Relaxed structures: Im-3m Mo(110) on Fddd TiGe2(010)

10 cells of Mo(110) on 3 of TiGe2(010), with [1-13] along [101]; the film is strained by −2.5% and −3.9% in the plane and +2.2% along its normal. The learned potential PET-MAD placed the film on the substrate, for up to three pairs of terminations. DFT then relaxed up to 6 Å on each side of the interface, with the rest of the substrate held and the rest of the film rigid, and the same atoms of each slab alone.

The interface (Ge36Mo60Ti18), relaxed in r2SCAN+rVV10:
114
Lattice="-2.5078 4.3698 0 -12.5391 -4.3698 0 0 0 38.4" pbc="T T F"
Ge -13.781 -2.179 6.728
Ge -8.766 -2.179 6.728
Ge -6.258 2.191 6.728
Ti -15.041 0.001 7.443
Ti -10.025 0.001 7.443
Ti -5.01 0.001 7.443
Ge -11.276 -2.186 7.939
Ge -8.768 2.184 7.939
Ge -3.752 2.184 7.939
Ge -12.535 -0.005 8.55
Ge -7.52 -0.005 8.55
Ge -2.504 -0.005 8.55
Ti -8.778 -2.186 9.498
Ti -6.27 2.184 9.498
Ti -1.254 2.184 9.498
Ge -15.045 0 10.17
Ge -10.029 0 10.17
Ge -5.013 0 10.17
Ge -11.288 -2.185 10.811
Ge -6.272 -2.185 10.811
Ge -3.764 2.185 10.811
Ti -12.54 0.002 11.535
Ti -7.524 0.002 11.535
Ti -2.508 0.002 11.535
Ge -8.777 -2.185 12.269
Ge -6.27 2.185 12.269
Ge -1.254 2.185 12.269
Ge -10.031 0 12.998
Ge -5.016 0 12.998
Ge 0 0 12.998
Ti -11.292 -2.173 13.716
Ti -6.276 -2.178 13.683
Ti -3.748 2.179 13.715
Ge -7.517 0.016 14.392
Ge -2.475 0.019 14.421
Ge -12.542 0.017 14.48
Ge -6.185 2.2 15.1
Ge -13.725 -2.162 15.179
Ge -8.812 -2.151 15.168
Ti -10.055 0.048 15.846
Ti -5.002 -0.008 15.826
Ti -2.563 4.321 15.792
Ge -8.625 2.154 16.338
Ge -11.244 -2.257 16.474
Ge -3.683 2.074 16.55
Ge -7.405 -0.111 17.328
Ge -2.394 -0.17 17.477
Ti -13.445 -2.577 17.993
Ti -6.392 2.175 17.976
Ti -9.168 -1.776 18.104
Ge -11.905 -0.228 18.147
Ge -14.605 -0.393 18.389
Ge -4.858 0.131 18.434
Ge -9.543 0.973 18.398
Mo -2.864 -0.386 20.299
Mo -7.829 0.372 20.297
Mo -10.406 -3.049 20.383
Mo -12.943 -1.278 20.45
Mo -2.881 2.221 20.394
Mo -7.861 -2.206 20.491
Mo -5.354 -1.379 20.468
Mo -10.398 -0.505 20.454
Mo -0.401 0.483 20.54
Mo -5.358 1.359 20.519
Mo -11.662 -2.168 22.719
Mo -9.15 -1.304 22.706
Mo -14.178 -0.414 22.724
Mo -6.644 -0.422 22.705
Mo -11.667 0.449 22.707
Mo -4.132 0.447 22.695
Mo -9.145 1.301 22.693
Mo -1.66 1.342 22.718
Mo -6.65 2.203 22.701
Mo -4.143 3.084 22.704
Mo -10.405 -3.047 24.987
Mo -7.898 -2.18 24.986
Mo -12.918 -1.294 24.995
Mo -5.392 -1.305 24.981
Mo -10.402 -0.427 24.989
Mo -2.892 -0.422 24.985
Mo -7.894 0.444 24.98
Mo -0.382 0.457 24.997
Mo -5.391 1.326 24.989
Mo -2.89 2.204 24.989
Mo -11.665 -2.172 27.258
Mo -9.157 -1.298 27.258
Mo -14.173 -0.424 27.258
Mo -6.649 -0.424 27.258
Mo -11.665 0.449 27.258
Mo -4.142 0.449 27.258
Mo -9.157 1.323 27.258
Mo -1.634 1.323 27.258
Mo -6.649 2.197 27.258
Mo -4.142 3.071 27.258
Mo -10.407 -3.046 29.528
Mo -7.899 -2.172 29.528
Mo -12.915 -1.298 29.528
Mo -5.392 -1.298 29.528
Mo -10.407 -0.424 29.528
Mo -2.884 -0.424 29.528
Mo -7.899 0.45 29.528
Mo -0.376 0.45 29.528
Mo -5.392 1.324 29.528
Mo -2.884 2.198 29.528
Mo -11.663 -2.169 31.741
Mo -9.155 -1.295 31.741
Mo -14.171 -0.421 31.741
Mo -6.647 -0.421 31.741
Mo -11.663 0.453 31.741
Mo -4.14 0.453 31.741
Mo -9.155 1.327 31.741
Mo -1.632 1.327 31.741
Mo -6.647 2.201 31.741
Mo -4.14 3.075 31.741

The strained slab of Im-3m Mo(110) alone (Mo60), relaxed in r2SCAN+rVV10:
60
Lattice="-2.5078 4.3698 0 -12.5391 -4.3698 0 0 0 25.6" pbc="T T F"
Mo -10.4 -3.03 7.172
Mo -7.891 -2.156 7.172
Mo -12.907 -1.282 7.172
Mo -5.384 -1.282 7.172
Mo -10.399 -0.408 7.173
Mo -2.876 -0.408 7.172
Mo -7.892 0.466 7.172
Mo -0.368 0.466 7.172
Mo -5.384 1.34 7.172
Mo -2.876 2.214 7.172
Mo -11.653 -2.156 9.369
Mo -9.145 -1.282 9.369
Mo -14.161 -0.408 9.369
Mo -6.637 -0.408 9.369
Mo -11.653 0.465 9.369
Mo -4.129 0.466 9.369
Mo -9.145 1.34 9.369
Mo -1.621 1.34 9.369
Mo -6.637 2.213 9.369
Mo -4.129 3.087 9.369
Mo -10.399 -3.03 11.659
Mo -7.891 -2.156 11.659
Mo -12.907 -1.282 11.659
Mo -5.383 -1.282 11.659
Mo -10.399 -0.408 11.659
Mo -2.875 -0.408 11.659
Mo -7.891 0.466 11.659
Mo -0.368 0.466 11.659
Mo -5.383 1.34 11.659
Mo -2.876 2.213 11.659
Mo -11.653 -2.157 13.931
Mo -9.146 -1.283 13.931
Mo -14.161 -0.409 13.931
Mo -6.638 -0.409 13.931
Mo -11.653 0.465 13.931
Mo -4.13 0.465 13.931
Mo -9.146 1.339 13.931
Mo -1.622 1.339 13.931
Mo -6.638 2.213 13.931
Mo -4.13 3.087 13.931
Mo -10.395 -3.03 16.201
Mo -7.888 -2.156 16.201
Mo -12.903 -1.283 16.201
Mo -5.38 -1.283 16.201
Mo -10.396 -0.409 16.201
Mo -2.872 -0.409 16.201
Mo -7.888 0.465 16.201
Mo -0.364 0.465 16.201
Mo -5.38 1.339 16.201
Mo -2.872 2.213 16.201
Mo -11.651 -2.154 18.415
Mo -9.143 -1.28 18.415
Mo -14.159 -0.406 18.415
Mo -6.636 -0.406 18.415
Mo -11.651 0.468 18.415
Mo -4.128 0.468 18.415
Mo -9.143 1.342 18.415
Mo -1.62 1.342 18.415
Mo -6.636 2.216 18.415
Mo -4.128 3.09 18.415
